Relaxed surfaces of Ta4MnC3 (P63/mmc)

Miller indices refer to the conventional cell with roughly a = 3.1 Å, c = 23.2 Å. A slab's termination, or an adsorbate's site, needn't be the most stable one. Unless it was free, the lattice is the bulk crystal's, which may come from another functional.

A (0001) slab (12 C, 4 Mn and 16 Ta atoms), relaxed in r2SCAN with the first 18 atoms held:
32
Lattice="3.1155 0 0 0 5.3931 0 0 0 37.1841" pbc="T T F"
Ta 0 1.798 12.267
Ta 1.558 4.494 12.267
C 0 0 13.603
C 1.558 2.697 13.603
Ta 1.558 0.899 14.939
Ta 0 3.596 14.939
C 0 1.797 16.23
C 1.558 4.494 16.23
Ta 0 0.003 17.428
Ta 1.558 2.699 17.428
Mn 1.558 0.908 19.756
Mn 0 3.604 19.756
Ta 0 0.003 22.083
Ta 1.558 2.699 22.083
C 0 1.797 23.281
C 1.558 4.494 23.281
Ta 1.558 0.899 24.573
Ta 0 3.596 24.573
Mn 0 2.011 7.497
Mn 1.558 4.707 7.497
Ta 1.558 2.679 9.775
Ta 0 5.376 9.775
C 1.558 0.895 10.982
C 0 3.592 10.982
C 0 0 25.907
C 1.558 2.697 25.907
Ta 0 1.797 27.245
Ta 1.558 4.494 27.245
C 1.558 0.899 28.545
C 0 3.595 28.545
Ta 0 0 29.712
Ta 1.558 2.696 29.712
